Relaxed structures: Fm-3m MgO(100) on Fm-3m Li2S(111)

5 cells of MgO(100) on 3 of Li2S(111), with [001] along [10-1]; the film is strained by −0.6% and −4.4% in the plane and +1.7% along its normal. The learned potential PET-MAD placed the film on the substrate, for up to three pairs of terminations. DFT then relaxed up to 6 Å on each side of the interface, with the rest of the substrate held and the rest of the film rigid, and the same atoms of each slab alone.

The interface (36 Li, 45 Mg, 45 O and 18 S atoms), relaxed in r2SCAN+rVV10:
144
Lattice="4.0021 0 0 -2.001 10.3977 0 0 0 50.4" pbc="T T F"
Li 0.004 0.002 6.68
Li 2.005 3.468 6.68
Li 0.004 6.934 6.68
S 2.005 1.157 7.341
S 0.004 4.623 7.341
S 2.005 8.089 7.341
Li 0.004 2.313 8.186
Li 2.005 5.779 8.186
Li 0.004 9.245 8.186
Li 2.002 1.155 9.797
Li 0.001 4.621 9.797
Li 2.002 8.086 9.797
S 0.001 2.311 10.625
S 2.002 5.777 10.625
S 0.001 9.242 10.625
Li 0 0 11.425
Li 2.001 3.466 11.425
Li 0 6.932 11.425
Li 0 2.311 13.059
Li 2.001 5.777 13.059
Li 0 9.242 13.059
S 0 0 13.876
S 2.001 3.466 13.876
S 0 6.932 13.876
Li 2.001 1.155 14.693
Li 0 4.621 14.693
Li 2.001 8.087 14.693
Li 0 0 16.327
Li 2.001 3.466 16.327
Li 0 6.932 16.327
S 2.001 1.155 17.143
S 0 4.621 17.143
S 2.001 8.087 17.143
Li 0 2.311 17.96
Li 2.001 5.777 17.96
Li 0 9.242 17.96
Li 2.001 1.155 19.594
Li 0 4.621 19.594
Li 2.001 8.087 19.594
S -0.001 2.31 20.404
S 2.001 5.774 20.422
S -0.001 9.243 20.384
Li -0.001 0.004 21.194
Li -0.001 6.943 21.215
Li 2 3.446 21.254
Li -0.002 9.221 22.79
Li -0.001 2.225 22.867
Li 2 5.9 22.858
S 1.999 10.384 23.639
S 2 3.385 23.698
S -0.001 6.984 23.679
Li -0.002 4.606 23.997
Li 1.999 0.882 24.544
Li 1.999 8.243 24.571
O 1.998 0.409 26.546
Mg -0.003 0.4 26.605
O 1.998 8.629 26.577
Mg 1.998 2.559 26.707
Mg -0.003 8.637 26.736
O -0.003 2.491 26.771
Mg -0.003 4.551 26.915
O 1.998 4.566 26.879
O -0.003 6.59 26.897
Mg 1.998 6.562 26.853
O -0.003 0.358 28.815
Mg 1.998 0.393 28.835
O -0.003 8.726 28.848
Mg -0.003 2.438 28.876
O 1.998 2.441 28.903
Mg -0.003 6.623 28.946
Mg 1.998 8.706 28.89
O -0.003 4.528 28.979
Mg 1.998 4.529 28.96
O 1.998 6.642 28.961
Mg -0.003 0.38 31.023
O 1.998 0.374 31.015
O -0.003 2.441 31.037
Mg 1.998 2.447 31.03
Mg -0.003 8.71 31.034
O 1.998 8.711 31.025
Mg -0.003 4.528 31.055
O 1.998 4.534 31.061
O -0.003 6.633 31.054
Mg 1.998 6.625 31.052
O -0.003 0.379 33.171
Mg 1.998 0.379 33.171
Mg -0.003 2.458 33.171
O 1.998 2.458 33.171
O -0.003 4.538 33.171
Mg 1.998 4.538 33.171
Mg -0.003 6.618 33.171
O 1.998 6.618 33.171
O -0.003 8.697 33.171
Mg 1.998 8.697 33.171
Mg -0.003 0.379 35.299
O 1.998 0.379 35.299
O -0.003 2.458 35.299
Mg 1.998 2.458 35.299
Mg -0.003 4.538 35.299
O 1.998 4.538 35.299
O -0.003 6.618 35.299
Mg 1.998 6.618 35.299
Mg -0.003 8.697 35.299
O 1.998 8.697 35.299
O -0.003 0.379 37.427
Mg 1.998 0.379 37.427
Mg -0.003 2.458 37.427
O 1.998 2.458 37.427
O -0.003 4.538 37.427
Mg 1.998 4.538 37.427
Mg -0.003 6.618 37.427
O 1.998 6.618 37.427
O -0.003 8.697 37.427
Mg 1.998 8.697 37.427
O 1.997 0.378 39.538
O -0.004 2.457 39.538
O 1.997 4.537 39.538
O -0.004 6.616 39.538
O 1.997 8.696 39.538
Mg -0.004 0.378 39.558
Mg 1.997 2.457 39.558
Mg -0.004 4.537 39.558
Mg 1.997 6.616 39.558
Mg -0.004 8.696 39.558
O -0.005 0.377 41.662
Mg 1.996 0.377 41.682
Mg -0.005 2.457 41.682
O 1.996 2.456 41.662
O -0.005 4.536 41.662
Mg 1.996 4.536 41.682
Mg -0.005 6.616 41.682
O 1.996 6.615 41.662
O -0.005 8.695 41.662
Mg 1.996 8.695 41.682
Mg -0.004 0.376 43.801
O 1.997 0.376 43.813
O -0.004 2.455 43.813
Mg 1.997 2.455 43.801
Mg -0.005 4.535 43.801
O 1.997 4.535 43.813
O -0.004 6.614 43.813
Mg 1.997 6.614 43.801
Mg -0.004 8.694 43.801
O 1.997 8.694 43.813

The strained slab of Fm-3m MgO(100) alone (45 Mg and 45 O atoms), relaxed in r2SCAN+rVV10:
90
Lattice="4.0021 0 0 -2.001 10.3977 0 0 0 30.24" pbc="T T F"
Mg -0.003 0.376 6.604
O 1.998 0.376 6.566
O -0.003 2.456 6.566
Mg 1.998 2.456 6.604
Mg -0.003 4.535 6.604
O 1.998 4.535 6.566
O -0.003 6.615 6.566
Mg 1.998 6.615 6.604
Mg -0.003 8.694 6.604
O 1.998 8.694 6.566
O -0.003 0.376 8.726
Mg 1.998 0.377 8.719
Mg -0.003 2.456 8.719
O 1.998 2.456 8.726
O -0.003 4.535 8.726
Mg 1.998 4.535 8.719
Mg -0.003 6.615 8.719
O 1.998 6.615 8.726
O -0.003 8.695 8.726
Mg 1.998 8.695 8.719
Mg -0.003 0.377 10.858
O 1.998 0.377 10.858
O -0.003 2.456 10.858
Mg 1.998 2.456 10.858
Mg -0.003 4.536 10.858
O 1.998 4.536 10.858
O -0.003 6.615 10.858
Mg 1.998 6.615 10.858
Mg -0.003 8.695 10.858
O 1.998 8.695 10.858
O -0.003 0.377 12.992
Mg 1.998 0.377 12.992
Mg -0.003 2.456 12.992
O 1.998 2.456 12.992
O -0.003 4.536 12.992
Mg 1.998 4.536 12.992
Mg -0.003 6.615 12.992
O 1.998 6.615 12.992
O -0.003 8.695 12.992
Mg 1.998 8.695 12.992
Mg -0.003 0.377 15.12
O 1.998 0.377 15.12
O -0.003 2.456 15.12
Mg 1.998 2.456 15.12
Mg -0.003 4.536 15.12
O 1.998 4.536 15.12
O -0.003 6.615 15.12
Mg 1.998 6.615 15.12
Mg -0.003 8.695 15.12
O 1.998 8.695 15.12
O -0.003 0.377 17.248
Mg 1.998 0.377 17.248
Mg -0.003 2.456 17.248
O 1.998 2.456 17.248
O -0.003 4.536 17.248
Mg 1.998 4.536 17.248
Mg -0.003 6.615 17.248
O 1.998 6.615 17.248
O -0.003 8.695 17.248
Mg 1.998 8.695 17.248
Mg -0.004 0.375 19.379
O 1.997 0.376 19.359
O -0.004 2.455 19.359
Mg 1.997 2.455 19.379
Mg -0.004 4.535 19.379
O 1.997 4.535 19.359
O -0.004 6.614 19.359
Mg 1.997 6.614 19.379
Mg -0.004 8.694 19.379
O 1.997 8.694 19.359
O -0.005 0.374 21.483
Mg 1.996 0.375 21.503
Mg -0.005 2.454 21.503
O 1.996 2.454 21.483
O -0.005 4.534 21.483
Mg 1.997 4.534 21.503
Mg -0.005 6.614 21.503
O 1.996 6.613 21.483
O -0.005 8.693 21.483
Mg 1.996 8.693 21.503
Mg -0.004 0.373 23.622
O 1.997 0.373 23.634
O -0.004 2.453 23.634
Mg 1.997 2.453 23.622
Mg -0.004 4.532 23.622
O 1.997 4.533 23.634
O -0.004 6.612 23.634
Mg 1.997 6.612 23.622
Mg -0.004 8.691 23.622
O 1.997 8.692 23.634
